Relaxed point defects in Ti8C3N4 (R-3m)

Each is one defect in a periodic cell, named by the atoms that it adds and removes. Nearby atoms may have rearranged, and its site needn't be the most stable one. Unless it was free, the lattice is the bulk crystal's, which may come from another functional.

Cu in place of one Ti atom (C18CuN24Ti47), relaxed in PBEsol:
90
Lattice="2.9935 -8.6414 4.9059 -5.9869 -6.9131 -4.9059 5.9869 -6.9131 -4.9059" pbc="T T T"
N 0.004 -15.549 -7.357
N 1.495 -12.958 -7.357
N -1.494 -12.95 -7.356
N 2.993 -10.365 -7.355
N 0.063 -10.402 -7.3
Ti 1.555 -16.383 -6.182
Ti 3.002 -13.871 -6.166
Ti -1.452 -11.184 -6.199
Ti 0.007 -13.818 -6.107
Ti 1.496 -11.229 -6.132
Ti -2.967 -8.65 -6.128
Ti 2.981 -8.647 -6.111
C 3.028 -17.26 -4.928
C -1.485 -14.693 -4.899
C 1.504 -14.699 -4.898
C 4.491 -14.692 -4.9
C 0 -12.097 -4.903
C -4.488 -9.501 -4.899
C -1.493 -9.503 -4.911
C 1.496 -9.501 -4.902
C 4.495 -9.502 -4.896
C -2.993 -6.908 -4.898
C 2.994 -6.913 -4.9
Cu 1.341 -18.055 -4.127
Ti 2.986 -15.593 -3.693
Ti 0.002 -10.369 -3.711
Ti 5.99 -10.367 -3.691
Ti 2.981 -20.655 -3.624
Ti 4.414 -18.173 -3.624
Ti 0.039 -15.524 -3.615
Ti -1.444 -12.99 -3.636
Ti 1.465 -12.988 -3.628
Ti 4.529 -12.993 -3.631
Ti -2.988 -10.321 -3.642
Ti 2.997 -10.32 -3.629
Ti -4.443 -7.794 -3.638
Ti -1.537 -7.792 -3.642
Ti 1.543 -7.8 -3.634
Ti 4.448 -7.797 -3.636
Ti 0.004 -5.138 -3.628
N -1.479 -16.424 -2.45
N 4.48 -16.424 -2.454
N -2.986 -13.827 -2.454
N 5.987 -13.837 -2.455
N -4.486 -11.234 -2.451
N -1.492 -11.236 -2.456
N -2.983 -8.635 -2.458
N 1.506 -16.364 -2.388
N 0.007 -13.822 -2.444
N 2.996 -13.821 -2.444
N 1.501 -11.231 -2.439
N 4.491 -11.234 -2.448
N 0.006 -8.64 -2.45
N 3 -8.64 -2.447
N 1.499 -6.052 -2.444
N -1.489 -6.049 -2.448
N 0.004 -3.458 -2.442
N 2.957 -3.488 -2.387
Ti 2.974 -17.341 -1.293
Ti -1.45 -14.665 -1.261
Ti 4.532 -14.671 -1.262
Ti 7.44 -14.681 -1.279
Ti 5.992 -12.162 -1.276
Ti 0 -12.136 -1.264
Ti -1.526 -9.472 -1.281
Ti 1.546 -9.481 -1.262
Ti 4.458 -9.483 -1.256
Ti 2.997 -6.961 -1.263
Ti -1.456 -4.296 -1.259
Ti 0.006 -1.778 -1.257
Ti 1.456 -14.638 -1.246
Ti -2.995 -12.095 -1.19
Ti 3.005 -12.094 -1.188
Ti 0.002 -6.913 -1.198
Ti 1.438 -4.306 -1.248
C -1.507 -12.952 0.008
C 4.503 -12.961 0.009
C 7.486 -13.002 -0.021
C 1.499 -12.948 0.015
C 3.008 -10.37 0.011
C 1.503 -7.781 0.004
C -0.006 -5.189 0.012
Ti -0.011 -13.811 1.216
Ti 6.017 -13.801 1.212
Ti 3.013 -8.649 1.21
Ti 1.549 -11.255 1.281
Ti 4.488 -11.275 1.295
Ti -0.002 -8.598 1.266
Ti 1.46 -6.079 1.27
N 1.502 -9.506 2.457

Cu in place of one C atom (C17CuN24Ti48), relaxed in PBEsol:
90
Lattice="2.9935 -8.6414 4.9059 -5.9869 -6.9131 -4.9059 5.9869 -6.9131 -4.9059" pbc="T T T"
Ti 0.016 -12.063 -8.558
N 1.495 -18.145 -7.352
N -1.498 -12.956 -7.355
N 0.003 -10.368 -7.358
N 1.494 -12.959 -7.348
N 2.997 -10.336 -7.335
Ti 2.998 -13.883 -6.176
Ti -1.442 -11.216 -6.172
Ti 1.445 -11.205 -6.16
Ti 1.548 -16.417 -6.144
Ti -0.003 -13.817 -6.101
Ti 2.996 -8.639 -6.109
C 1.498 -19.874 -4.905
C 2.998 -17.288 -4.897
C 1.499 -14.689 -4.905
C 0 -12.089 -4.912
C -4.487 -9.5 -4.901
C -1.496 -9.496 -4.902
C 1.501 -9.503 -4.905
C 4.492 -9.506 -4.904
Cu -2.99 -6.911 -4.905
C 2.996 -6.912 -4.905
Ti 3.002 -15.56 -3.709
Ti -1.447 -12.966 -3.669
Ti 1.451 -12.96 -3.666
Ti 0.01 -10.378 -3.699
Ti 5.984 -10.386 -3.699
Ti -0.009 -5.152 -3.652
Ti 1.553 -18.172 -3.649
Ti 4.44 -18.161 -3.638
Ti 0.001 -15.494 -3.633
Ti 4.537 -12.982 -3.635
Ti -2.992 -10.304 -3.636
Ti 2.998 -10.313 -3.631
Ti 1.56 -7.797 -3.637
Ti 4.432 -7.795 -3.637
Ti -2.991 -5.034 -3.571
Ti -4.579 -7.87 -3.514
Ti -1.402 -7.87 -3.513
N 1.505 -16.418 -2.461
N 4.497 -16.421 -2.455
N 0.002 -13.807 -2.481
N 3.015 -13.799 -2.489
N 5.991 -13.822 -2.458
N -1.494 -11.232 -2.452
N 1.504 -11.232 -2.457
N 4.493 -11.232 -2.452
N 0.003 -3.455 -2.452
N 2.995 -3.487 -2.475
N -2.99 -8.658 -2.423
N 0.022 -8.667 -2.416
N 5.971 -8.666 -2.415
N 2.995 -8.643 -2.446
N -1.488 -6.047 -2.438
N 1.503 -6.045 -2.446
Ti -1.585 -14.594 -1.391
Ti 1.591 -14.593 -1.391
Ti 0.003 -17.43 -1.333
Ti 2.983 -17.314 -1.251
Ti 4.554 -14.669 -1.267
Ti 7.426 -14.668 -1.267
Ti 0.004 -12.161 -1.268
Ti 5.988 -12.151 -1.273
Ti 1.543 -9.479 -1.267
Ti 4.449 -9.482 -1.269
Ti 2.994 -6.969 -1.268
Ti -1.438 -4.292 -1.254
Ti 1.444 -4.303 -1.266
Ti -2.998 -12.086 -1.205
Ti 3.002 -12.079 -1.205
Ti -1.541 -9.499 -1.235
Ti 0.007 -6.901 -1.186
C -1.492 -12.968 -0.002
C 1.499 -12.965 -0.004
C 4.494 -12.959 0
C 2.994 -10.37 0
C -1.488 -7.778 0.005
C 1.5 -7.776 0.001
C 4.488 -7.773 -0.003
C 0.005 -5.181 0.002
Ti 5.99 -13.825 1.205
Ti 2.992 -8.65 1.188
Ti 4.436 -11.26 1.256
Ti 1.555 -11.249 1.268
Ti 0.005 -8.583 1.27
Ti 1.457 -6.072 1.269
N 1.496 -9.507 2.448
N 4.487 -9.505 2.44
N 2.977 -6.884 2.418
Ti 3.008 -10.4 3.654

Cu in place of one N atom (C18CuN23Ti48), relaxed in PBEsol:
90
Lattice="2.9935 -8.6414 4.9059 -5.9869 -6.9131 -4.9059 5.9869 -6.9131 -4.9059" pbc="T T T"
Ti -0.003 -12.053 -8.545
N 1.49 -12.961 -7.353
N 2.994 -10.375 -7.355
N 0.001 -15.56 -7.347
Ti 1.533 -16.393 -6.18
Ti -1.462 -11.2 -6.182
Ti 1.448 -11.204 -6.18
Ti 2.99 -13.874 -6.147
Ti -0.014 -13.834 -6.126
Ti -3.009 -8.662 -6.118
Ti 3.01 -8.665 -6.117
C 1.502 -19.874 -4.905
C 2.996 -17.317 -4.928
C 1.494 -14.683 -4.901
C -0.055 -12.079 -4.924
C -1.505 -9.498 -4.907
C 1.497 -9.505 -4.906
C 4.498 -9.513 -4.904
C -3.048 -6.927 -4.884
C 3.049 -6.932 -4.887
Ti 2.996 -15.702 -3.779
Ti 1.318 -12.897 -3.738
Ti 4.669 -12.9 -3.74
Ti -0.016 -10.346 -3.694
Ti 6.002 -10.349 -3.693
Ti 1.53 -18.184 -3.636
Ti 4.457 -18.187 -3.628
Ti 0.004 -15.491 -3.631
Ti -1.491 -12.984 -3.638
Ti -2.996 -10.319 -3.644
Ti 2.997 -10.337 -3.636
Ti -4.455 -7.805 -3.625
Ti -1.546 -7.802 -3.628
Ti 1.545 -7.807 -3.632
Ti 4.455 -7.811 -3.63
N 2.988 -19.011 -2.455
N 1.486 -16.427 -2.451
N 4.503 -16.43 -2.451
N -0.035 -13.825 -2.452
Cu 2.993 -13.826 -2.453
N 6.022 -13.827 -2.454
N 1.484 -11.222 -2.455
N 4.501 -11.225 -2.455
N -0.001 -8.636 -2.456
N 2.999 -8.641 -2.451
N 1.503 -6.05 -2.459
N -1.497 -6.049 -2.453
N 4.49 -6.049 -2.453
N -4.484 -11.229 -2.449
N -1.501 -11.226 -2.449
N -2.999 -8.641 -2.449
Ti 2.99 -17.315 -1.27
Ti -1.49 -14.666 -1.266
Ti 7.478 -14.668 -1.268
Ti 0.004 -12.16 -1.272
Ti 5.983 -12.161 -1.275
Ti -1.534 -9.474 -1.28
Ti 1.53 -9.465 -1.278
Ti 4.457 -9.468 -1.27
Ti 2.996 -6.958 -1.267
Ti -1.447 -4.296 -1.278
Ti 1.461 -4.293 -1.281
Ti 0.003 -1.779 -1.262
Ti 1.318 -14.752 -1.166
Ti 4.668 -14.755 -1.168
Ti -2.992 -12.101 -1.211
Ti 0.014 -6.92 -1.222
Ti 2.991 -11.951 -1.127
C -1.501 -12.96 0.003
C 1.491 -12.968 -0.002
C 4.493 -12.969 -0.005
C 2.991 -10.335 0.022
C -1.491 -7.771 0.002
C 1.501 -7.779 -0.003
C 4.485 -7.778 -0.001
C 0.055 -5.171 -0.022
C 1.497 -2.592 0
Ti -0.014 -13.819 1.222
Ti 2.996 -13.779 1.241
Ti 6.001 -13.818 1.22
Ti 2.992 -8.638 1.211
Ti 1.534 -11.265 1.28
Ti 4.454 -11.26 1.274
Ti -0.004 -8.58 1.272
Ti 1.49 -6.073 1.266
N 2.999 -12.098 2.449
N 5.986 -12.093 2.441
N 1.501 -9.513 2.449
N 4.484 -9.51 2.449
N 2.993 -6.913 2.453
